Relaxed structures: amorphous SiO2/HfO2 with an oxide layer of 75% Ba and 25% Te

Each slab has the added oxide between SiO2 below and HfO2 above. Learned potentials melted, quenched and relaxed it. DFT then relaxed only its middle, for up to 12 steps.

A slab (Ba6Hf24O106Si24Te2), relaxed in r2SCAN:
162
Lattice="10.5 0 0 0 10.5 0 0 0 30" pbc="T T F"
O 7.371 4.934 5.423
O 4.651 5.591 5.395
O 2.756 3.813 5.631
O 6.246 7.569 5.61
O 1.428 1.684 5.67
O 9.384 2.866 5.665
O 9.777 0.232 5.934
Si 6.162 5.963 5.912
O 4.251 1.66 6.097
Si 10.389 1.69 6.239
Si 3.29 5.213 6.214
O 2.093 6.323 6.226
O 6.211 10.37 6.236
Si 2.782 2.344 6.319
O 6.855 2.518 6.275
Si 8.045 3.649 6.251
O 8.3 8.687 6.383
O 0.492 8.458 6.573
Si 6.706 8.83 6.556
Si 5.757 1.38 6.71
Si 9.676 9.382 6.818
Si 1.117 7.121 7.264
O 6.214 5.723 7.518
O 8.59 4.231 7.691
O 3.717 4.89 7.744
O 10.267 6.33 7.75
O 10.495 1.789 7.87
O 2.528 2.356 7.938
O 6.161 8.542 8.052
O 5.701 1.542 8.323
O 9.468 9.701 8.389
Si 9.78 4.975 8.517
Si 5.046 5.304 8.549
O 2.06 7.514 8.536
O 0.676 4.146 8.555
Si 1.121 2.605 8.712
Si 5.347 8.184 9.411
O 3.964 9.053 9.437
O 1.371 9.967 9.386
O 5.451 4.032 9.503
O 4.89 6.591 9.512
Si 5.973 2.472 9.578
Si 2.396 8.697 9.608
O 7.586 2.495 9.753
Si 10.269 9.997 9.754
O 9.222 5.295 9.955
O 1.392 2.269 10.268
O 9.679 0.871 10.398
O 6.287 8.435 10.693
O 5.258 1.77 10.825
Si 8.422 1.748 10.896
O 10.09 8.877 10.944
O 2.133 8.243 11.155
O 7.444 0.713 11.677
O 1.604 4.449 11.681
Si 1.786 2.769 11.761
Ba 8.113 6.172 11.835
O 8.831 2.947 11.929
Si 0.74 8.316 11.995
Si 5.853 1.007 12.161
O 0.308 6.745 12.271
O 3.185 2.508 12.377
Ba 4.456 4.703 12.443
Si 5.961 8.509 12.363
O 5.289 10.022 12.51
O 5.05 7.258 12.726
Si 0.998 5.406 12.826
O 0.643 2.261 12.861
O 7.418 8.422 13.079
Si 9.769 3.063 13.247
O 5.905 2.021 13.354
O 0.676 9.043 13.407
O 10.194 4.644 13.49
Ba 8.893 10.361 13.734
O 2.222 5.731 13.875
O 6.644 4.895 14.069
O 9.173 2.443 14.575
Te 2.769 9.745 15.056
Te 6.361 6.003 15.532
Si 2.498 6.218 15.468
O 2.399 7.87 15.489
Ba 6.81 2.306 15.581
Ba 10.072 7.844 15.838
O 3.919 5.634 15.931
Ba 0.917 2.716 16.068
O 8.186 6.002 16.139
O 4.214 10.248 16.139
O 1.286 10.364 16.067
O 8.123 10.423 16.15
O 1.185 5.631 16.216
O 6.083 4.536 16.817
O 9.871 4.117 17.933
O 6.247 1.333 17.971
O 2.71 1.365 18.023
O 9.974 1.392 17.97
O 2.698 4.061 17.981
O 6.24 9.299 18.023
O 9.878 9.299 18.001
Hf 4.425 5.339 18.148
O 6.27 6.519 18.142
O 2.762 6.593 18.134
O 9.861 6.641 18.108
O 2.765 9.31 18.146
Hf 8.024 10.406 18.083
Hf 8.156 5.422 18.197
Hf 4.511 10.404 18.274
Hf 1.063 5.303 18.415
Hf 1.079 10.465 18.404
O 7.813 3.73 19.279
O 4.744 3.736 19.366
Hf 9.765 2.65 19.494
Hf 2.803 2.655 19.531
Hf 6.292 2.442 19.625
Hf 2.802 7.913 19.642
Hf 6.277 7.918 19.589
Hf 9.795 7.966 19.648
O 8.043 8.99 19.724
O 1.022 3.748 19.804
O 4.553 9.023 19.841
O 1.028 9.046 19.913
O 1.052 1.245 20.036
O 4.507 1.22 19.999
O 8.085 1.249 19.962
O 4.502 6.445 20.001
O 8.102 6.441 20
O 1.043 6.496 20.073
O 2.794 2.365 21.706
O 6.289 2.363 21.7
O 9.798 2.366 21.698
O 2.795 7.613 21.702
O 6.292 7.614 21.702
O 9.796 7.617 21.7
O 2.793 5.091 21.896
O 6.29 5.093 21.891
O 9.792 5.095 21.893
O 2.795 10.34 21.894
O 6.291 10.342 21.898
O 9.794 10.346 21.894
Hf 1.046 0.962 22.187
Hf 4.542 0.961 22.191
Hf 8.043 0.96 22.185
Hf 1.042 6.211 22.186
Hf 4.541 6.212 22.187
Hf 8.041 6.212 22.186
Hf 2.792 3.627 23.288
Hf 6.29 3.626 23.281
Hf 9.792 3.625 23.281
Hf 2.793 8.876 23.285
Hf 6.292 8.875 23.286
Hf 9.794 8.878 23.282
O 1.043 2.337 23.657
O 4.543 2.338 23.66
O 8.043 2.336 23.651
O 1.04 4.778 23.711
O 4.542 4.779 23.713
O 8.039 4.776 23.707
O 1.043 7.588 23.654
O 4.542 7.587 23.657
O 8.044 7.587 23.654
O 1.043 10.03 23.712
O 4.541 10.028 23.718
O 8.043 10.028 23.711

A slab (Ba6Hf24O106Si24Te2), relaxed in r2SCAN:
162
Lattice="10.5 0 0 0 10.5 0 0 0 30" pbc="T T F"
O 0.847 8.879 5.239
O 0.932 1.259 5.455
O 0.265 6.257 5.566
O 2.784 7.264 5.582
Si 1.23 7.497 6.01
Si 0.783 10.255 6.091
O 1.045 3.868 6.16
O 8.918 4.305 6.229
O 5.348 8.243 6.192
O 4.71 5.647 6.319
Si 4.135 7.156 6.439
Si 10.377 4.962 6.473
Si 1.398 2.364 6.584
O 9.794 10.191 6.687
O 8.168 1.87 6.81
O 2.973 2.084 6.886
O 4.761 0.127 6.976
O 6.418 3.913 7.007
O 2.071 10.156 7.109
Si 7.937 3.423 7.184
O 7.31 9.97 7.192
Si 5.804 9.42 7.26
Si 8.584 0.428 7.434
Si 3.33 0.616 7.515
Si 5.347 4.935 7.635
O 1.03 7.616 7.639
O 0.608 2.029 7.965
O 10.328 5.417 8.036
O 3.703 7.353 7.998
O 4.253 4.157 8.544
O 5.888 6.121 8.657
O 8.192 3.64 8.757
Si 0.256 6.779 8.804
O 5.713 8.797 8.764
O 9.165 0.664 8.956
O 3.46 0.611 9.123
Si 4.938 7.411 9.054
Si 10.498 1.485 9.356
O 9.529 7.667 9.45
Si 4.062 3.692 10.083
O 1.165 6.299 10.087
O 1.133 0.692 10.179
Si 8.811 3.709 10.236
O 2.679 2.86 10.251
Si 2.714 1.23 10.436
O 5.248 2.639 10.373
O 10.051 2.66 10.366
O 4.41 7.407 10.569
O 9.436 5.111 10.691
O 6.806 0.661 10.987
Si 9.014 7.817 11.004
O 7.647 3.225 11.213
O 4.141 4.88 11.153
O 8.759 9.385 11.349
Si 6.406 2.2 11.373
Si 0.293 5.718 11.421
O 7.658 7.065 11.454
Ba 2.008 8.868 11.593
O 3.201 0.64 11.797
Si 4.2 6.346 11.834
O 10.223 7.217 11.939
Si 7.51 10.168 12.051
O 0.887 4.789 12.519
O 6.47 9.031 12.638
O 2.948 6.787 12.67
O 5.531 6.462 12.771
Si 6.825 7.409 12.822
O 6.064 2.241 12.951
O 0.581 10.14 13.191
O 8.04 0.608 13.271
Ba 0.248 2.298 13.335
Si 7.346 1.986 14.017
O 8.449 3.102 14.096
O 7.607 7.202 14.209
Te 9.986 9.374 14.491
Ba 1.985 5.66 14.912
Ba 4.966 10.315 14.955
O 0.829 8.288 15.28
O 6.589 1.695 15.391
O 1.564 3.038 15.531
O 10.142 0.308 15.658
O 7.22 9.436 15.672
Si 7.402 7.861 15.78
O 3.251 7.723 15.851
O 2.669 0.396 16.21
Ba 6.594 4.37 16.168
O 6.068 7.114 16.281
O 8.723 7.46 16.639
O 3.918 5.034 16.744
Hf 2.075 9.071 16.766
Te 1.454 1.86 16.96
Ba 8.215 0.927 17.402
Hf 4.367 6.932 17.388
O 8.439 3.654 17.512
O 3.568 8.757 18.084
O 2.671 2.625 18.178
O 0.656 8.932 18.206
O 5.459 2.853 18.5
Hf 9.496 7.567 18.518
O 5.599 5.71 18.583
O 0.087 2.728 18.717
Hf 3.942 4.241 18.735
O 0.259 5.904 18.655
O 3.067 6.192 18.855
O 5.865 9.587 18.889
Hf 9.265 4.367 19.09
O 8.191 6.289 19.284
O 8.656 9.182 19.294
O 2.469 0.259 19.776
Hf 4.036 9.474 19.943
O 7.653 1.115 19.956
Hf 6.27 2.497 20.237
O 2.473 4.185 20.213
Hf 1.63 6.149 20.236
Hf 0.909 9.502 20.21
Hf 1.272 2.531 20.252
O 7.609 4.049 20.27
Hf 6.499 5.878 20.304
O 2.448 8.133 20.45
Hf 7.094 9.764 20.357
O 10.485 7.65 20.62
O 0.124 0.791 20.744
O 5.11 4.309 20.695
O 5.554 7.794 20.723
O 5.175 0.662 20.756
O 0.048 4.194 20.76
O 3.571 2.511 22.324
O 8.818 2.509 22.32
O 3.566 6.003 22.326
O 8.815 6.003 22.328
O 3.569 9.502 22.327
O 8.817 9.5 22.326
O 0.843 2.505 22.521
O 6.095 2.504 22.516
O 0.841 6.004 22.529
O 6.092 6.003 22.523
O 0.843 9.502 22.524
O 6.093 9.503 22.521
Hf 4.981 0.754 22.81
Hf 10.231 0.754 22.807
Hf 4.977 4.253 22.809
Hf 10.228 4.254 22.813
Hf 4.978 7.751 22.81
Hf 10.228 7.753 22.816
Hf 2.315 2.504 23.908
Hf 7.565 2.504 23.904
Hf 2.314 6.002 23.913
Hf 7.563 6.002 23.911
Hf 2.314 9.502 23.911
Hf 7.563 9.502 23.909
O 1.168 0.754 24.334
O 3.608 0.756 24.279
O 6.418 0.755 24.334
O 8.857 0.756 24.274
O 1.166 4.252 24.34
O 3.606 4.253 24.282
O 6.416 4.252 24.334
O 8.857 4.252 24.285
O 1.165 7.755 24.344
O 3.606 7.753 24.281
O 6.415 7.754 24.337
O 8.855 7.753 24.286
